Relaxed structures from a DFT study of the hcp Ru(0001) / 2 atomic planes of rock-salt TiN(001) / hcp Ru(0001) junction

They can include metastable forms and reference structures, such as a clean host or a free molecule. Learned potentials proposed many of the starting structures, and made any amorphous part.

The stack (N22Ru157Ti22), relaxed in r2SCAN under constraints:
201
Lattice="9.6549 0 0 2.9465 10.3986 0 0 0 37" pbc="T T F"
Ru 4.085 0.215 6.5
Ru 6.683 0.865 6.5
Ru 9.281 1.515 6.5
Ru 2.224 2.165 6.5
Ru 4.822 2.815 6.5
Ru 7.42 3.464 6.5
Ru 10.018 4.114 6.5
Ru 2.961 4.764 6.5
Ru 5.558 5.414 6.5
Ru 8.156 6.064 6.5
Ru 10.754 6.714 6.5
Ru 3.697 7.364 6.5
Ru 6.295 8.014 6.5
Ru 8.893 8.664 6.5
Ru 11.491 9.314 6.5
Ru 4.434 9.964 6.5
Ru 9.654 0.002 8.636
Ru 2.597 0.652 8.636
Ru 5.195 1.302 8.636
Ru 7.793 1.952 8.636
Ru 10.391 2.601 8.636
Ru 3.334 3.251 8.636
Ru 5.931 3.901 8.636
Ru 8.529 4.551 8.636
Ru 11.127 5.201 8.636
Ru 4.07 5.851 8.636
Ru 6.668 6.501 8.636
Ru 9.266 7.151 8.636
Ru 11.864 7.801 8.636
Ru 4.807 8.451 8.636
Ru 7.405 9.101 8.636
Ru 10.002 9.75 8.636
Ru 8.157 6.056 10.744
Ru 10.772 6.705 10.74
Ru 4.094 0.219 10.769
Ru 6.691 0.865 10.771
Ru 9.278 1.508 10.774
Ru 2.218 2.159 10.762
Ru 4.821 2.812 10.764
Ru 7.413 3.464 10.771
Ru 10.008 4.113 10.759
Ru 2.954 4.766 10.761
Ru 5.557 5.41 10.763
Ru 3.703 7.369 10.761
Ru 6.288 8.024 10.761
Ru 8.892 8.674 10.756
Ru 11.496 9.305 10.784
Ru 4.436 9.957 10.789
Ru 6.657 6.549 12.827
Ru 9.322 7.142 12.779
Ru 2.633 0.659 12.913
Ru 5.237 1.32 12.939
Ru 10.381 2.612 12.903
Ru 3.317 3.247 12.88
Ru 5.902 3.892 12.919
Ru 8.49 4.548 12.922
Ru 11.091 5.24 12.883
Ru 4.054 5.895 12.874
Ru 2.221 7.735 12.879
Ru 4.821 8.389 12.921
Ru 7.349 9.096 12.868
Ru 9.984 9.753 12.916
Ru 2.944 10.388 12.922
Ru 7.813 1.958 12.96
Ru 2.216 2.256 14.937
Ru 8.175 6.193 14.882
Ru 8.851 8.536 14.887
Ru 9.39 1.516 15.029
Ru 4.703 2.957 15.013
Ru 2.87 4.887 15.001
Ru 5.54 5.653 14.975
Ru 11.467 9.136 14.984
Ru 4.507 9.906 15.014
Ru 4.202 0.2 15.064
Ru 6.839 0.847 15.1
Ru 7.251 3.563 15.11
Ru 9.896 4.177 15.062
Ti 10.439 6.384 16.831
Ti 3.707 7.347 16.796
Ti 6.64 8.31 16.808
N 8.527 7.356 16.889
N 2.732 5.445 17.023
N 5.613 6.388 16.98
N 11.449 8.326 16.957
N 4.674 9.268 16.998
Ti 7.506 5.403 17.102
Ti 9.566 9.32 17.084
N 7.519 10.238 17.138
Ti 12.422 10.228 17.123
Ti 2.677 0.779 17.192
N 7.472 0.768 17.244
Ti 5.573 1.699 17.242
Ti 1.767 3.549 17.225
N 6.629 3.558 17.24
Ti 4.646 4.494 17.156
N 9.534 4.484 17.154
N 0.735 1.686 17.261
N 3.706 2.637 17.268
Ti 8.509 2.613 17.263
N 3.703 7.358 18.799
N 10.443 6.452 18.87
N 6.621 8.263 18.854
Ti 2.713 5.583 19.141
Ti 5.583 6.484 19.132
Ti 8.527 7.364 19.076
Ti 11.482 8.235 19.092
Ti 4.702 9.132 19.094
N 4.613 4.59 19.221
Ti 9.55 4.646 19.227
N 7.504 5.532 19.176
N 9.559 9.183 19.171
Ti 7.505 10.074 19.196
N 12.448 10.121 19.21
Ti 7.443 0.644 19.342
N 2.695 0.654 19.264
N 5.576 1.621 19.331
N 8.513 2.696 19.33
N 1.757 3.663 19.271
Ti 6.658 3.672 19.345
Ti 0.726 1.596 19.384
Ti 3.714 2.703 19.374
Ru 4.316 5.055 21.328
Ru 6.965 5.742 21.34
Ru 10.113 8.952 21.338
Ru 3.098 9.611 21.308
Ru 5.728 10.325 21.343
Ru 1.682 4.343 21.357
Ru 5.381 0.619 21.495
Ru 8.718 3.639 21.48
Ru 9.498 6.383 21.508
Ru 2.41 7.046 21.531
Ru 4.993 7.71 21.538
Ru 7.555 8.345 21.524
Ru 7.998 1.188 21.685
Ru 6.115 3.08 21.676
Ru 0.954 1.832 21.76
Ru 3.52 2.465 21.759
Ru 7.248 4.217 23.626
Ru 9.839 4.843 23.593
Ru 2.792 5.5 23.583
Ru 5.395 6.143 23.57
Ru 7.99 6.794 23.567
Ru 10.58 7.447 23.588
Ru 3.504 8.108 23.606
Ru 6.097 8.756 23.611
Ru 8.698 9.4 23.578
Ru 11.303 10.013 23.615
Ru 1.31 0.256 23.671
Ru 3.91 0.912 23.693
Ru 6.513 1.585 23.732
Ru 4.648 3.584 23.712
Ru 9.112 2.255 23.756
Ru 2.049 2.933 23.756
Ru 5.394 0.499 25.789
Ru 7.996 1.143 25.805
Ru 0.942 1.799 25.81
Ru 3.544 2.459 25.806
Ru 6.14 3.125 25.8
Ru 8.727 3.785 25.787
Ru 1.668 4.441 25.78
Ru 4.269 5.089 25.773
Ru 6.868 5.727 25.758
Ru 9.466 6.365 25.764
Ru 2.408 7.01 25.764
Ru 5.007 7.655 25.765
Ru 7.605 8.308 25.765
Ru 10.192 8.954 25.757
Ru 3.136 9.6 25.771
Ru 5.74 10.251 25.781
Ru 1.31 0.3 27.912
Ru 3.908 0.95 27.912
Ru 6.506 1.6 27.912
Ru 9.104 2.25 27.912
Ru 2.047 2.9 27.912
Ru 4.645 3.55 27.912
Ru 7.243 4.2 27.912
Ru 9.84 4.849 27.912
Ru 2.783 5.499 27.912
Ru 5.381 6.149 27.912
Ru 7.979 6.799 27.912
Ru 10.577 7.449 27.912
Ru 3.52 8.099 27.912
Ru 6.118 8.749 27.912
Ru 8.716 9.399 27.912
Ru 11.314 10.049 27.912
Ru 5.396 0.513 30.048
Ru 7.994 1.163 30.048
Ru 0.937 1.813 30.048
Ru 3.535 2.463 30.048
Ru 6.133 3.113 30.048
Ru 8.731 3.763 30.048
Ru 1.674 4.413 30.048
Ru 4.272 5.063 30.048
Ru 6.87 5.713 30.048
Ru 9.467 6.362 30.048
Ru 2.41 7.012 30.048
Ru 5.008 7.662 30.048
Ru 7.606 8.312 30.048
Ru 10.204 8.962 30.048
Ru 3.147 9.612 30.048
Ru 5.745 10.262 30.048

The stack (N22Ru158Ti22), relaxed in r2SCAN under constraints:
202
Lattice="9.6549 0 0 2.9465 10.3986 0 0 0 37" pbc="T T F"
Ru 4.085 0.215 6.5
Ru 6.683 0.865 6.5
Ru 9.281 1.515 6.5
Ru 2.224 2.165 6.5
Ru 4.822 2.815 6.5
Ru 7.42 3.464 6.5
Ru 10.018 4.114 6.5
Ru 2.961 4.764 6.5
Ru 5.558 5.414 6.5
Ru 8.156 6.064 6.5
Ru 10.754 6.714 6.5
Ru 3.697 7.364 6.5
Ru 6.295 8.014 6.5
Ru 8.893 8.664 6.5
Ru 11.491 9.314 6.5
Ru 4.434 9.964 6.5
Ru 9.654 0.002 8.636
Ru 2.597 0.652 8.636
Ru 5.195 1.302 8.636
Ru 7.793 1.952 8.636
Ru 10.391 2.601 8.636
Ru 3.334 3.251 8.636
Ru 5.931 3.901 8.636
Ru 8.529 4.551 8.636
Ru 11.127 5.201 8.636
Ru 4.07 5.851 8.636
Ru 6.668 6.501 8.636
Ru 9.266 7.151 8.636
Ru 11.864 7.801 8.636
Ru 4.807 8.451 8.636
Ru 7.405 9.101 8.636
Ru 10.002 9.75 8.636
Ru 3.702 7.346 10.74
Ru 6.301 8.003 10.739
Ru 8.904 8.664 10.744
Ru 4.08 0.244 10.771
Ru 6.681 0.887 10.778
Ru 9.28 1.524 10.794
Ru 2.222 2.166 10.784
Ru 4.82 2.81 10.783
Ru 7.419 3.456 10.781
Ru 10.015 4.108 10.78
Ru 2.947 4.752 10.789
Ru 5.549 5.402 10.768
Ru 8.153 6.051 10.763
Ru 10.753 6.698 10.751
Ru 11.495 9.328 10.753
Ru 4.429 9.986 10.764
Ru 9.269 7.117 12.839
Ru 2.218 7.787 12.807
Ru 4.815 8.461 12.8
Ru 7.41 9.137 12.8
Ru 0.003 0.011 12.942
Ru 5.913 3.914 12.925
Ru 8.506 4.551 12.95
Ru 4.061 5.81 12.906
Ru 6.669 6.455 12.863
Ru 10.008 9.784 12.863
Ru 2.596 0.644 12.963
Ru 5.205 1.301 12.972
Ru 7.809 1.943 12.98
Ru 0.747 2.594 12.985
Ru 3.341 3.248 12.973
Ru 11.106 5.193 12.966
Ru 3.7 7.373 14.838
Ru 6.322 8.023 14.782
Ru 8.882 8.652 14.801
Ru 11.481 9.251 14.908
Ru 2.252 2.192 15.039
Ru 4.834 2.862 15.028
Ru 7.39 3.518 15.018
Ru 9.964 4.135 15.04
Ru 10.743 6.789 14.993
Ru 4.424 9.829 15.096
Ru 4.097 0.152 15.207
Ru 6.743 0.839 15.201
Ru 9.39 1.525 15.205
Ru 2.868 4.755 15.229
Ru 5.514 5.446 15.219
Ru 8.141 6.14 15.18
Ti 3.176 6.934 17.207
Ti 6.094 7.939 17.177
N 10.974 7.922 17.239
Ti 9.116 8.987 17.183
Ti 12.05 9.922 17.242
N 7.045 0.449 17.342
Ti 9.958 5.949 17.336
N 5.218 6.009 17.31
N 8.089 6.925 17.27
N 4.249 8.968 17.264
N 7.134 9.911 17.3
Ti 2.318 0.503 17.358
Ti 5.12 1.412 17.399
N 9.955 1.386 17.389
Ti 8.049 2.322 17.369
Ti 4.227 4.106 17.422
Ti 7.142 5.022 17.371
N 2.326 5.063 17.384
Ti 1.332 3.216 17.49
N 6.136 3.214 17.534
N 9.076 4.133 17.64
N 3.222 2.31 17.711
N 3.203 7.035 19.331
Ti 8.06 7.038 19.326
N 6.159 7.959 19.267
Ti 10.98 7.97 19.312
N 9.115 8.896 19.308
N 12.022 9.816 19.337
N 2.317 0.353 19.439
Ti 7.071 0.354 19.446
Ti 5.194 6.105 19.382
N 9.947 6.098 19.408
Ti 4.264 8.886 19.37
Ti 7.158 9.803 19.38
N 5.17 1.287 19.5
Ti 9.928 1.27 19.482
N 8.064 2.25 19.512
N 4.214 4.219 19.53
N 7.099 5.145 19.48
Ti 2.327 5.189 19.476
Ti 6.172 3.236 19.562
N 1.316 3.228 19.671
Ti 9.047 4.194 19.699
Ti 3.22 2.274 19.758
Ru 6.839 5.68 21.545
Ru 9.479 6.371 21.529
Ru 2.423 7.072 21.534
Ru 9.971 8.996 21.514
Ru 2.88 9.744 21.475
Ru 5.567 10.367 21.521
Ru 5.225 0.684 21.563
Ru 7.989 1.566 21.559
Ru 4.213 4.994 21.56
Ru 4.989 7.578 21.619
Ru 0.915 2.053 21.711
Ru 1.582 4.391 21.7
Ru 7.469 8.31 21.657
Ru 5.962 3.108 21.94
Ru 11.556 8.622 23.635
Ru 6.789 0.174 23.679
Ru 9.378 0.822 23.661
Ru 8.294 5.328 23.737
Ru 10.886 6.019 23.679
Ru 3.814 6.661 23.703
Ru 6.401 7.294 23.736
Ru 8.984 7.948 23.683
Ru 4.497 9.243 23.658
Ru 7.105 9.905 23.679
Ru 2.361 1.458 23.758
Ru 4.828 2.057 23.813
Ru 7.572 2.791 23.806
Ru 10.066 3.433 23.835
Ru 3.071 4.012 23.786
Ru 5.651 4.749 23.78
Ru 2.304 7.105 25.85
Ru 10.1 9.043 25.843
Ru 3.035 9.698 25.842
Ru 5.294 0.577 25.859
Ru 7.887 1.239 25.857
Ru 0.822 1.883 25.868
Ru 3.414 2.541 25.885
Ru 6.018 3.199 25.89
Ru 8.618 3.864 25.894
Ru 1.573 4.507 25.873
Ru 4.157 5.149 25.868
Ru 6.777 5.799 25.868
Ru 9.37 6.451 25.856
Ru 4.901 7.749 25.859
Ru 7.503 8.4 25.855
Ru 5.628 10.332 25.859
Ru 6.776 0.159 27.992
Ru 9.374 0.809 27.992
Ru 2.317 1.459 27.992
Ru 4.915 2.109 27.992
Ru 7.513 2.759 27.992
Ru 10.111 3.409 27.992
Ru 3.054 4.059 27.992
Ru 5.651 4.709 27.992
Ru 8.249 5.359 27.992
Ru 10.847 6.009 27.992
Ru 3.79 6.658 27.992
Ru 6.388 7.308 27.992
Ru 8.986 7.958 27.992
Ru 11.584 8.608 27.992
Ru 4.527 9.258 27.992
Ru 7.125 9.908 27.992
Ru 5.288 0.596 30.128
Ru 7.886 1.246 30.128
Ru 0.829 1.896 30.128
Ru 3.426 2.546 30.128
Ru 6.024 3.196 30.128
Ru 8.622 3.846 30.128
Ru 1.565 4.496 30.128
Ru 4.163 5.146 30.128
Ru 6.761 5.795 30.128
Ru 9.359 6.445 30.128
Ru 2.302 7.095 30.128
Ru 4.9 7.745 30.128
Ru 7.498 8.395 30.128
Ru 10.095 9.045 30.128
Ru 3.038 9.695 30.128
Ru 5.636 10.345 30.128

One of the parted halves (N22Ru80Ti22), relaxed in r2SCAN with the first 32 atoms held:
124
Lattice="9.6549 0 0 2.9465 10.3986 0 0 0 37" pbc="T T F"
Ru 4.085 0.215 6.5
Ru 6.683 0.865 6.5
Ru 9.281 1.515 6.5
Ru 2.224 2.165 6.5
Ru 4.822 2.815 6.5
Ru 7.42 3.464 6.5
Ru 10.018 4.114 6.5
Ru 2.961 4.764 6.5
Ru 5.558 5.414 6.5
Ru 8.156 6.064 6.5
Ru 10.754 6.714 6.5
Ru 3.697 7.364 6.5
Ru 6.295 8.014 6.5
Ru 8.893 8.664 6.5
Ru 11.491 9.314 6.5
Ru 4.434 9.964 6.5
Ru 9.654 0.002 8.636
Ru 2.597 0.652 8.636
Ru 5.195 1.302 8.636
Ru 7.793 1.952 8.636
Ru 10.391 2.601 8.636
Ru 3.334 3.251 8.636
Ru 5.931 3.901 8.636
Ru 8.529 4.551 8.636
Ru 11.127 5.201 8.636
Ru 4.07 5.851 8.636
Ru 6.668 6.501 8.636
Ru 9.266 7.151 8.636
Ru 11.864 7.801 8.636
Ru 4.807 8.451 8.636
Ru 7.405 9.101 8.636
Ru 10.002 9.75 8.636
Ru 10.757 6.709 10.75
Ru 4.084 0.235 10.783
Ru 6.675 0.881 10.797
Ru 9.273 1.523 10.806
Ru 2.221 2.167 10.805
Ru 4.815 2.807 10.799
Ru 7.414 3.444 10.778
Ru 10.017 4.086 10.767
Ru 2.962 4.736 10.761
Ru 5.56 5.391 10.76
Ru 8.156 6.052 10.753
Ru 3.704 7.366 10.753
Ru 6.304 8.021 10.758
Ru 8.904 8.675 10.763
Ru 11.496 9.331 10.765
Ru 4.433 9.984 10.774
Ru 1.471 5.188 12.838
Ru 4.064 5.835 12.833
Ru 6.661 6.492 12.84
Ru 9.261 7.138 12.832
Ru 2.207 7.793 12.827
Ru 4.818 8.449 12.839
Ru 9.65 0.031 12.942
Ru 5.928 3.881 12.945
Ru 8.533 4.535 12.871
Ru 7.428 9.099 12.861
Ru 10.017 9.765 12.908
Ru 2.584 0.676 12.964
Ru 5.192 1.314 13.022
Ru 7.79 1.928 13.027
Ru 0.743 2.577 12.996
Ru 3.338 3.226 12.999
Ru 8.155 6.033 14.947
Ru 10.756 6.678 14.929
Ru 3.694 7.358 14.921
Ru 6.288 8.024 14.941
Ru 4.068 0.158 15.012
Ru 7.436 3.539 15.018
Ru 10.013 4.188 14.968
Ru 2.946 4.854 14.961
Ru 5.555 5.47 14.957
Ru 8.895 8.623 14.957
Ru 11.511 9.235 14.962
Ru 4.443 9.902 14.979
Ru 6.61 0.779 15.207
Ru 4.89 2.899 15.25
Ru 9.24 1.475 15.355
Ru 2.254 2.184 15.36
Ti 4.308 1.296 17.347
Ti 7.226 2.303 17.33
Ti 3.389 4.191 17.342
Ti 6.347 5.124 17.311
Ti 9.221 6.053 17.301
Ti 2.407 6.994 17.285
Ti 5.24 7.934 17.303
Ti 8.103 8.866 17.312
Ti 11.058 9.806 17.34
Ti 1.404 0.348 17.371
Ti 10.114 3.254 17.362
N 6.235 0.381 17.504
N 9.144 1.331 17.48
N 2.371 2.272 17.482
N 5.271 3.218 17.492
N 8.224 4.189 17.664
N 1.454 5.12 17.689
N 4.337 6.052 17.684
N 7.229 6.996 17.685
N 10.121 7.941 17.673
N 3.353 8.877 17.678
N 6.241 9.811 17.655
Ti 6.232 0.382 19.429
Ti 9.134 1.33 19.415
Ti 2.38 2.275 19.416
Ti 5.286 3.215 19.421
N 4.314 1.336 19.538
N 7.202 2.265 19.542
Ti 8.193 4.176 19.522
Ti 11.101 5.127 19.54
Ti 4.346 6.056 19.533
Ti 7.23 6.996 19.537
Ti 10.114 7.94 19.528
Ti 3.357 8.87 19.533
Ti 6.268 9.816 19.519
N 1.398 0.394 19.578
N 10.118 3.203 19.586
N 3.37 4.144 19.588
N 6.26 5.095 19.616
N 8.202 8.903 19.615
N 11.093 9.851 19.582
N 9.16 6.056 19.659
N 2.402 7 19.665
N 5.301 7.943 19.655

One of the parted halves (Ru80), relaxed in r2SCAN with the first 32 atoms held:
80
Lattice="9.6549 0 0 2.9465 10.3986 0 0 0 37" pbc="T T F"
Ru 7.353 0.441 28.128
Ru 9.951 1.091 28.128
Ru 2.894 1.741 28.128
Ru 5.492 2.391 28.128
Ru 8.09 3.041 28.128
Ru 10.688 3.691 28.128
Ru 3.631 4.341 28.128
Ru 6.229 4.991 28.128
Ru 8.826 5.641 28.128
Ru 11.424 6.291 28.128
Ru 4.367 6.94 28.128
Ru 6.965 7.59 28.128
Ru 9.563 8.24 28.128
Ru 12.161 8.89 28.128
Ru 5.104 9.54 28.128
Ru 7.702 10.19 28.128
Ru 3.267 0.228 30.264
Ru 5.865 0.878 30.264
Ru 8.463 1.528 30.264
Ru 1.406 2.178 30.264
Ru 4.004 2.828 30.264
Ru 6.601 3.478 30.264
Ru 9.199 4.128 30.264
Ru 2.142 4.778 30.264
Ru 4.74 5.428 30.264
Ru 7.338 6.077 30.264
Ru 9.936 6.727 30.264
Ru 2.879 7.377 30.264
Ru 5.477 8.027 30.264
Ru 8.075 8.677 30.264
Ru 10.673 9.327 30.264
Ru 3.616 9.977 30.264
Ru 3.265 0.231 21.782
Ru 5.862 0.881 21.783
Ru 8.459 1.53 21.782
Ru 1.402 2.181 21.783
Ru 4.001 2.831 21.783
Ru 6.599 3.481 21.782
Ru 9.198 4.131 21.783
Ru 2.14 4.78 21.782
Ru 4.738 5.431 21.782
Ru 7.335 6.08 21.782
Ru 9.933 6.731 21.782
Ru 2.876 7.38 21.783
Ru 5.473 8.03 21.783
Ru 8.071 8.68 21.783
Ru 10.67 9.33 21.782
Ru 3.613 9.98 21.782
Ru 7.353 0.442 23.839
Ru 9.95 1.092 23.839
Ru 2.894 1.742 23.839
Ru 5.491 2.392 23.838
Ru 8.089 3.042 23.838
Ru 10.687 3.692 23.839
Ru 3.63 4.342 23.839
Ru 6.228 4.991 23.839
Ru 8.826 5.642 23.839
Ru 11.424 6.291 23.839
Ru 4.367 6.941 23.839
Ru 6.964 7.591 23.838
Ru 9.562 8.241 23.839
Ru 12.16 8.891 23.838
Ru 5.103 9.541 23.839
Ru 7.701 10.191 23.839
Ru 3.267 0.23 25.991
Ru 5.865 0.88 25.991
Ru 8.462 1.53 25.991
Ru 1.405 2.18 25.991
Ru 4.003 2.829 25.991
Ru 6.601 3.479 25.991
Ru 9.199 4.129 25.991
Ru 2.142 4.779 25.991
Ru 4.74 5.429 25.992
Ru 7.338 6.079 25.991
Ru 9.935 6.729 25.991
Ru 2.879 7.379 25.991
Ru 5.477 8.029 25.992
Ru 8.074 8.678 25.992
Ru 10.672 9.328 25.991
Ru 3.615 9.978 25.991
